Relaxed structures from a DFT study of the etch step HF(g) → F (on 1 Hf) + H (on 1 O) (HF splitting its H-F bond, starting over Hf and O) on amorphous HfO2 with 6.7 OH per nm²

They can include metastable forms and reference structures, such as a clean host or a free molecule. Learned potentials proposed many of the starting structures, and made any amorphous part.

A slab (H14Hf28O63), relaxed in r2SCAN+rVV10 with the first 49 atoms held:
105
Lattice="11.0452 0 0 -0.3012 10.8186 0 0 0 25" pbc="T T F"
H 3.936 6.808 6
O 4.147 7.473 6.655
H 0.503 1.544 7.021
H 2.618 3.776 7.005
O 1.034 0.885 7.479
O 1.971 3.436 7.627
H 6.892 8.544 7.691
O 1.544 9.102 7.87
O 9.528 8.735 8.066
Hf 3.057 7.979 8.209
H 4.377 10.627 8.22
O 2.018 6.307 8.3
O 4.565 9.685 8.312
O 6.901 8.257 8.61
Hf -0.088 9.996 8.559
O 10.165 4.413 8.75
Hf 2.333 1.742 8.914
O 4.261 1.958 8.916
Hf 1.026 4.792 8.981
H 6.879 6.044 8.958
O 9.872 0.572 9.287
O 6.962 5.309 9.578
O 7.571 2.533 9.751
Hf 8.725 8.243 9.782
O 1.72 0.124 9.932
Hf 5.617 9.168 10.042
O 1.548 3.061 10.13
Hf 8.717 4.309 10.109
O 3.958 7.954 10.117
Hf 5.618 2.347 10.356
O 9.403 6.454 10.389
O 10.53 9.066 10.431
O 5.564 0.263 10.567
Hf 8.797 1.012 10.78
O 7.66 9.826 10.836
O 0.983 5.385 10.872
O 5.046 4.194 10.951
O 6.887 7.56 10.973
O 9.74 2.813 11.216
Hf 6.206 5.764 11.69
O 1.466 8.172 11.661
Hf 0.733 10.249 11.7
Hf -0.152 6.857 11.828
Hf 0.517 3.438 11.92
O 7.726 4.499 11.956
O 4.279 2.079 12.061
O 6.846 1.814 12.203
Hf 3.387 7.977 12.179
O 5.192 9.052 12.168
O 9.957 0.164 12.263
O 0.98 1.478 12.339
O 4.173 6.113 12.328
O 2.797 10.178 12.549
Hf 5.154 0.3 12.634
O 10.297 5.037 12.595
Hf 7.384 8.697 12.745
Hf 4.026 4.004 12.766
O 9.407 8.091 12.791
O 2.089 3.871 13.161
O 6.734 6.885 13.467
O 6.69 10.459 13.487
Hf 7.481 3.125 13.61
O 5.773 4.242 13.607
O 0.451 9.904 13.729
O 0.391 6.87 13.918
Hf 10.79 1.063 13.99
O -0.071 3.154 14.23
O 3.018 8.109 14.241
O 8.86 1.725 14.261
O 4.432 0.149 14.532
Hf 10.225 5.152 14.58
O 8.282 4.697 14.804
Hf 10.157 8.595 14.752
O 7.942 8.764 14.834
Hf 2.248 10.083 14.761
H 5.798 4.866 14.923
O 3.202 5.2 15.015
Hf 7.913 0.128 15.14
O 1.573 1.226 15.07
O 6.563 1.865 15.091
Hf 1.863 3.327 15.162
O 3.904 2.859 15.3
Hf 7.419 6.693 15.376
Hf 1.929 6.801 15.375
O 9.629 10.519 15.393
O 9.46 6.838 15.618
O 0.747 5.049 15.82
O 5.881 5.308 15.842
O 0.994 8.62 15.86
Hf 4.93 1.325 16.085
O 3.115 10.679 16.71
O 6.248 10.703 16.711
Hf 4.188 4.674 16.801
O 6.639 7.645 16.954
H 6.154 9.775 17
O 2.352 3.588 17.246
O 2.959 6.455 17.17
H 6.048 7.144 17.536
H 2.512 10.737 17.455
O 5.046 2.804 17.611
H 1.68 4.163 17.631
H 3.166 6.92 17.984
H 5.432 2.807 18.487
O 4.917 5.535 18.486
H 5.67 5.208 18.98

A slab (FH15Hf28O63), relaxed in r2SCAN+rVV10 with the first 49 atoms held:
107
Lattice="11.0452 0 0 -0.3012 10.8186 0 0 0 25" pbc="T T F"
H 3.936 6.808 6
O 4.147 7.473 6.655
H 0.503 1.544 7.021
H 2.618 3.776 7.005
O 1.034 0.885 7.479
O 1.971 3.436 7.627
H 6.892 8.544 7.691
O 1.544 9.102 7.87
O 9.528 8.735 8.066
Hf 3.057 7.979 8.209
H 4.377 10.627 8.22
O 2.018 6.307 8.3
O 4.565 9.685 8.312
O 6.901 8.257 8.61
Hf -0.088 9.996 8.559
O 10.165 4.413 8.75
Hf 2.333 1.742 8.914
O 4.261 1.958 8.916
Hf 1.026 4.792 8.981
H 6.879 6.044 8.958
O 9.872 0.572 9.287
O 6.962 5.309 9.578
O 7.571 2.533 9.751
Hf 8.725 8.243 9.782
O 1.72 0.124 9.932
Hf 5.617 9.168 10.042
O 1.548 3.061 10.13
Hf 8.717 4.309 10.109
O 3.958 7.954 10.117
Hf 5.618 2.347 10.356
O 9.403 6.454 10.389
O 10.53 9.066 10.431
O 5.564 0.263 10.567
Hf 8.797 1.012 10.78
O 7.66 9.826 10.836
O 0.983 5.385 10.872
O 5.046 4.194 10.951
O 6.887 7.56 10.973
O 9.74 2.813 11.216
Hf 6.206 5.764 11.69
O 1.466 8.172 11.661
Hf 0.733 10.249 11.7
Hf -0.152 6.857 11.828
Hf 0.517 3.438 11.92
O 7.726 4.499 11.956
O 4.279 2.079 12.061
O 6.846 1.814 12.203
Hf 3.387 7.977 12.179
O 5.192 9.052 12.168
O 9.968 0.177 12.257
O 0.997 1.493 12.347
O 4.187 6.127 12.348
O 2.79 10.19 12.548
Hf 5.148 0.295 12.637
O 10.28 5.048 12.613
Hf 7.391 8.705 12.739
Hf 4.044 3.959 12.826
O 9.418 8.112 12.796
O 2.075 3.995 13.142
O 6.779 6.896 13.475
O 6.701 10.469 13.478
Hf 7.487 3.131 13.562
O 5.823 4.321 13.595
O 0.451 9.919 13.73
O 0.391 6.876 13.929
Hf 10.785 1.073 13.992
O -0.056 3.163 14.203
O 3.005 8.123 14.246
O 8.86 1.75 14.266
O 4.463 0.076 14.537
Hf 10.249 5.159 14.601
Hf 10.161 8.623 14.753
O 7.942 8.794 14.843
Hf 2.251 10.097 14.767
O 3.872 2.805 14.866
O 8.305 4.633 14.933
H 5.807 4.957 14.881
O 6.527 1.893 14.996
Hf 7.892 0.166 15.141
O 1.549 1.239 15.081
Hf 1.882 3.331 15.101
O 3.235 5.258 15.08
Hf 1.92 6.825 15.377
Hf 7.427 6.785 15.408
O 9.617 10.54 15.387
O 9.466 6.85 15.611
O 0.775 5.025 15.819
O 5.885 5.415 15.805
O 0.99 8.647 15.863
Hf 4.866 1.445 15.977
H 8.072 4 16.247
O 6.493 0.016 16.682
O 3.087 10.815 16.699
Hf 4.234 4.871 16.846
O 6.661 7.731 16.977
H 6.064 9.936 17.031
O 2.601 3.46 17.146
F 7.945 3.613 17.157
O 2.895 6.551 17.214
H 2.753 0.14 17.407
O 5.257 3.044 17.35
H 6.222 3.201 17.407
H 6.092 7.24 17.593
H 1.92 3.775 17.751
H 3.036 7.059 18.016
O 4.961 5.779 18.486
H 5.645 5.341 19

A slab (FH15Hf28O63), relaxed in r2SCAN+rVV10 with the first 49 atoms held:
107
Lattice="11.0452 0 0 -0.3012 10.8186 0 0 0 25" pbc="T T F"
H 3.936 6.808 6
O 4.147 7.473 6.655
H 0.503 1.544 7.021
H 2.618 3.776 7.005
O 1.034 0.885 7.479
O 1.971 3.436 7.627
H 6.892 8.544 7.691
O 1.544 9.102 7.87
O 9.528 8.735 8.066
Hf 3.057 7.979 8.209
H 4.377 10.627 8.22
O 2.018 6.307 8.3
O 4.565 9.685 8.312
O 6.901 8.257 8.61
Hf -0.088 9.996 8.559
O 10.165 4.413 8.75
Hf 2.333 1.742 8.914
O 4.261 1.958 8.916
Hf 1.026 4.792 8.981
H 6.879 6.044 8.958
O 9.872 0.572 9.287
O 6.962 5.309 9.578
O 7.571 2.533 9.751
Hf 8.725 8.243 9.782
O 1.72 0.124 9.932
Hf 5.617 9.168 10.042
O 1.548 3.061 10.13
Hf 8.717 4.309 10.109
O 3.958 7.954 10.117
Hf 5.618 2.347 10.356
O 9.403 6.454 10.389
O 10.53 9.066 10.431
O 5.564 0.263 10.567
Hf 8.797 1.012 10.78
O 7.66 9.826 10.836
O 0.983 5.385 10.872
O 5.046 4.194 10.951
O 6.887 7.56 10.973
O 9.74 2.813 11.216
Hf 6.206 5.764 11.69
O 1.466 8.172 11.661
Hf 0.733 10.249 11.7
Hf -0.152 6.857 11.828
Hf 0.517 3.438 11.92
O 7.726 4.499 11.956
O 4.279 2.079 12.061
O 6.846 1.814 12.203
Hf 3.387 7.977 12.179
O 5.192 9.052 12.168
O 9.96 0.159 12.262
O 0.98 1.474 12.337
O 4.17 6.113 12.329
O 2.801 10.178 12.543
Hf 5.165 0.307 12.628
O 10.302 5.039 12.598
Hf 7.376 8.696 12.745
Hf 4.023 4.005 12.762
O 9.4 8.089 12.786
O 2.089 3.864 13.168
O 6.727 6.883 13.468
O 6.684 10.457 13.497
Hf 7.472 3.119 13.625
O 5.764 4.233 13.613
O 0.456 9.888 13.736
O 0.385 6.883 13.924
Hf 10.79 1.058 13.991
O -0.073 3.147 14.231
O 3.006 8.12 14.236
O 8.858 1.718 14.256
O 4.412 0.231 14.502
Hf 10.221 5.147 14.581
Hf 10.133 8.588 14.742
Hf 2.276 10.113 14.737
O 8.277 4.689 14.805
O 7.942 8.759 14.829
H 5.782 4.857 14.939
O 3.218 5.194 15.009
Hf 7.912 0.129 15.149
O 1.58 1.22 15.059
O 6.569 1.861 15.12
Hf 1.87 3.316 15.175
Hf 1.956 6.76 15.346
O 3.899 2.857 15.352
Hf 7.407 6.685 15.379
O 9.628 10.514 15.39
O 9.45 6.832 15.615
O 0.751 5.043 15.805
O 5.873 5.302 15.853
O 0.985 8.609 15.91
Hf 4.93 1.309 16.124
O 3.162 10.619 16.67
O 6.243 10.681 16.71
Hf 4.188 4.67 16.839
O 6.62 7.655 16.938
H 6.15 9.751 16.996
O 2.951 6.476 17.148
O 2.342 3.608 17.256
H 1.242 8.848 17.293
H 6.036 7.167 17.538
H 2.708 10.32 17.475
O 5.051 2.803 17.633
H 1.669 4.167 17.66
H 3.009 6.988 17.962
F 1.594 9.023 18.221
H 5.444 2.8 18.507
O 4.911 5.521 18.507
H 5.617 5.198 19.069

A slab (FH15Hf28O63), relaxed in r2SCAN+rVV10 with the first 49 atoms held:
107
Lattice="11.0452 0 0 -0.3012 10.8186 0 0 0 25" pbc="T T F"
H 3.936 6.808 6
O 4.147 7.473 6.655
H 0.503 1.544 7.021
H 2.618 3.776 7.005
O 1.034 0.885 7.479
O 1.971 3.436 7.627
H 6.892 8.544 7.691
O 1.544 9.102 7.87
O 9.528 8.735 8.066
Hf 3.057 7.979 8.209
H 4.377 10.627 8.22
O 2.018 6.307 8.3
O 4.565 9.685 8.312
O 6.901 8.257 8.61
Hf -0.088 9.996 8.559
O 10.165 4.413 8.75
Hf 2.333 1.742 8.914
O 4.261 1.958 8.916
Hf 1.026 4.792 8.981
H 6.879 6.044 8.958
O 9.872 0.572 9.287
O 6.962 5.309 9.578
O 7.571 2.533 9.751
Hf 8.725 8.243 9.782
O 1.72 0.124 9.932
Hf 5.617 9.168 10.042
O 1.548 3.061 10.13
Hf 8.717 4.309 10.109
O 3.958 7.954 10.117
Hf 5.618 2.347 10.356
O 9.403 6.454 10.389
O 10.53 9.066 10.431
O 5.564 0.263 10.567
Hf 8.797 1.012 10.78
O 7.66 9.826 10.836
O 0.983 5.385 10.872
O 5.046 4.194 10.951
O 6.887 7.56 10.973
O 9.74 2.813 11.216
Hf 6.206 5.764 11.69
O 1.466 8.172 11.661
Hf 0.733 10.249 11.7
Hf -0.152 6.857 11.828
Hf 0.517 3.438 11.92
O 7.726 4.499 11.956
O 4.279 2.079 12.061
O 6.846 1.814 12.203
Hf 3.387 7.977 12.179
O 5.192 9.052 12.168
O 9.959 0.164 12.261
O 0.982 1.478 12.338
O 4.173 6.112 12.329
O 2.799 10.175 12.547
Hf 5.153 0.298 12.635
O 10.296 5.038 12.594
Hf 7.384 8.696 12.746
Hf 4.029 4.003 12.759
O 9.409 8.092 12.792
O 2.093 3.872 13.156
O 6.733 6.884 13.467
O 6.691 10.458 13.489
Hf 7.479 3.12 13.615
O 5.77 4.241 13.61
O 0.455 9.908 13.732
O 0.395 6.864 13.918
Hf 10.789 1.061 13.989
O -0.069 3.155 14.215
O 3.02 8.109 14.247
O 8.861 1.725 14.262
O 4.43 0.16 14.527
Hf 10.224 5.152 14.58
O 8.282 4.698 14.8
Hf 10.159 8.596 14.754
O 7.941 8.761 14.835
Hf 2.251 10.09 14.775
H 5.797 4.865 14.911
O 3.194 5.19 15.022
Hf 7.911 0.129 15.144
O 1.571 1.236 15.072
O 6.561 1.865 15.099
Hf 1.863 3.332 15.14
O 3.894 2.857 15.321
Hf 7.423 6.697 15.378
Hf 1.928 6.808 15.377
O 9.627 10.518 15.388
O 9.463 6.837 15.616
O 0.749 5.035 15.823
O 5.882 5.306 15.834
O 0.988 8.612 15.857
Hf 4.927 1.31 16.103
O 3.116 10.68 16.698
O 6.241 10.692 16.706
Hf 4.208 4.678 16.793
O 6.638 7.64 16.953
H 6.148 9.768 17.005
O 2.956 6.442 17.169
O 2.31 3.587 17.297
H 2.857 0.063 17.461
O 5.007 2.808 17.623
H 1.636 4.201 17.617
H 6.062 7.141 17.552
H 3.149 6.904 17.989
H 2.414 2.361 18.187
O 4.916 5.527 18.483
H 5.089 2.72 18.575
F 2.512 1.551 18.721
H 5.641 5.162 18.993

A slab (FH15Hf28O63), relaxed in r2SCAN+rVV10 with the first 49 atoms held:
107
Lattice="11.0452 0 0 -0.3012 10.8186 0 0 0 25" pbc="T T F"
H 3.936 6.808 6
O 4.147 7.473 6.655
H 0.503 1.544 7.021
H 2.618 3.776 7.005
O 1.034 0.885 7.479
O 1.971 3.436 7.627
H 6.892 8.544 7.691
O 1.544 9.102 7.87
O 9.528 8.735 8.066
Hf 3.057 7.979 8.209
H 4.377 10.627 8.22
O 2.018 6.307 8.3
O 4.565 9.685 8.312
O 6.901 8.257 8.61
Hf -0.088 9.996 8.559
O 10.165 4.413 8.75
Hf 2.333 1.742 8.914
O 4.261 1.958 8.916
Hf 1.026 4.792 8.981
H 6.879 6.044 8.958
O 9.872 0.572 9.287
O 6.962 5.309 9.578
O 7.571 2.533 9.751
Hf 8.725 8.243 9.782
O 1.72 0.124 9.932
Hf 5.617 9.168 10.042
O 1.548 3.061 10.13
Hf 8.717 4.309 10.109
O 3.958 7.954 10.117
Hf 5.618 2.347 10.356
O 9.403 6.454 10.389
O 10.53 9.066 10.431
O 5.564 0.263 10.567
Hf 8.797 1.012 10.78
O 7.66 9.826 10.836
O 0.983 5.385 10.872
O 5.046 4.194 10.951
O 6.887 7.56 10.973
O 9.74 2.813 11.216
Hf 6.206 5.764 11.69
O 1.466 8.172 11.661
Hf 0.733 10.249 11.7
Hf -0.152 6.857 11.828
Hf 0.517 3.438 11.92
O 7.726 4.499 11.956
O 4.279 2.079 12.061
O 6.846 1.814 12.203
Hf 3.387 7.977 12.179
O 5.192 9.052 12.168
O 9.958 0.157 12.258
O 0.986 1.47 12.325
O 4.18 6.12 12.338
O 2.809 10.185 12.537
Hf 5.185 0.319 12.625
O 10.314 5.057 12.605
O 9.385 8.086 12.743
Hf 7.362 8.706 12.724
Hf 4.037 3.999 12.767
O 2.108 3.862 13.145
O 6.734 6.878 13.46
O 6.705 10.473 13.461
Hf 7.498 3.134 13.614
O 5.778 4.245 13.623
O 0.455 9.885 13.716
Hf 10.8 1.064 13.981
O 0.367 6.921 13.999
O 8.875 1.736 14.237
O -0.058 3.15 14.186
O 2.909 8.122 14.279
O 4.467 0.156 14.508
Hf 10.235 5.181 14.591
Hf 10.077 8.593 14.673
Hf 2.301 10.134 14.689
O 8.295 4.699 14.777
O 7.952 8.778 14.781
H 5.85 4.8 14.97
Hf 7.922 0.145 15.119
O 1.584 1.22 15.051
O 6.591 1.869 15.092
O 3.185 5.15 15.059
Hf 1.879 3.316 15.152
O 3.927 2.822 15.318
Hf 7.376 6.695 15.355
O 9.624 10.525 15.376
Hf 1.983 6.711 15.556
O 9.407 6.866 15.63
O 0.753 4.977 15.79
O 5.95 5.232 15.896
O 0.907 8.85 15.903
Hf 4.977 1.288 16.111
O 6.248 10.628 16.648
O 6.335 7.799 16.672
O 3.127 10.667 16.68
Hf 4.264 4.552 16.837
H 6.148 9.659 16.82
H 5.468 7.437 16.918
H 0.865 8.708 16.859
O 3.648 6.639 16.973
O 2.368 3.58 17.244
H 2.812 0.008 17.4
F 1.238 6.966 17.417
O 5.108 2.667 17.633
H 1.705 4.108 17.704
H 3.321 6.934 17.829
H 5.381 2.887 18.529
O 4.769 4.924 18.735
H 4.828 5.762 19.191

A slab (FH15Hf28O63), relaxed in r2SCAN+rVV10 with the first 49 atoms held:
107
Lattice="11.0452 0 0 -0.3012 10.8186 0 0 0 25" pbc="T T F"
H 3.936 6.808 6
O 4.147 7.473 6.655
H 0.503 1.544 7.021
H 2.618 3.776 7.005
O 1.034 0.885 7.479
O 1.971 3.436 7.627
H 6.892 8.544 7.691
O 1.544 9.102 7.87
O 9.528 8.735 8.066
Hf 3.057 7.979 8.209
H 4.377 10.627 8.22
O 2.018 6.307 8.3
O 4.565 9.685 8.312
O 6.901 8.257 8.61
Hf -0.088 9.996 8.559
O 10.165 4.413 8.75
Hf 2.333 1.742 8.914
O 4.261 1.958 8.916
Hf 1.026 4.792 8.981
H 6.879 6.044 8.958
O 9.872 0.572 9.287
O 6.962 5.309 9.578
O 7.571 2.533 9.751
Hf 8.725 8.243 9.782
O 1.72 0.124 9.932
Hf 5.617 9.168 10.042
O 1.548 3.061 10.13
Hf 8.717 4.309 10.109
O 3.958 7.954 10.117
Hf 5.618 2.347 10.356
O 9.403 6.454 10.389
O 10.53 9.066 10.431
O 5.564 0.263 10.567
Hf 8.797 1.012 10.78
O 7.66 9.826 10.836
O 0.983 5.385 10.872
O 5.046 4.194 10.951
O 6.887 7.56 10.973
O 9.74 2.813 11.216
Hf 6.206 5.764 11.69
O 1.466 8.172 11.661
Hf 0.733 10.249 11.7
Hf -0.152 6.857 11.828
Hf 0.517 3.438 11.92
O 7.726 4.499 11.956
O 4.279 2.079 12.061
O 6.846 1.814 12.203
Hf 3.387 7.977 12.179
O 5.192 9.052 12.168
O 9.918 0.165 12.268
O 0.979 1.47 12.318
O 4.16 6.128 12.376
O 2.786 10.205 12.523
Hf 5.17 0.3 12.627
O 10.316 5.098 12.67
Hf 7.414 8.724 12.741
Hf 4.036 3.928 12.788
O 9.459 8.077 12.829
O 2.082 3.996 13.158
O 6.761 6.931 13.459
O 6.676 10.467 13.506
Hf 7.461 3.16 13.601
O 5.807 4.375 13.561
O 0.417 9.915 13.703
Hf 10.731 1.056 13.961
O -0.064 3.147 14.083
O 0.459 6.826 14.184
O 8.832 1.761 14.283
O 3.056 8.226 14.274
O 4.416 0.28 14.493
Hf 10.201 5.149 14.675
Hf 2.255 10.186 14.699
O 3.911 3.004 14.808
O 8.275 4.732 14.797
Hf 10.167 8.626 14.801
O 7.975 8.81 14.817
H 5.769 4.943 14.887
O 1.544 1.221 15.028
O 6.51 1.96 15.044
Hf 1.815 3.249 15.087
Hf 7.852 0.192 15.164
Hf 7.384 6.798 15.374
O 9.593 10.566 15.399
O 2.661 5.176 15.488
Hf 2.003 7.129 15.625
O 9.419 6.86 15.668
O 5.792 5.434 15.799
O 0.998 8.892 15.888
Hf 4.774 1.562 16.009
O 0.276 4.267 16.228
O 6.418 0.086 16.679
O 3.132 10.786 16.657
Hf 4.141 4.806 16.819
O 6.451 7.84 16.788
H 0.542 4.953 16.883
O 2.905 2.931 17.016
O 3.702 6.978 16.977
H 5.536 7.583 16.988
H 5.951 10.001 16.999
H 6.377 3.317 17.194
F 0.97 6.511 17.248
O 5.442 3.124 17.321
H 2.507 10.794 17.388
H 2.472 2.813 17.867
H 3.491 7.105 17.911
O 3.928 5.116 18.757
H 4.276 4.502 19.406
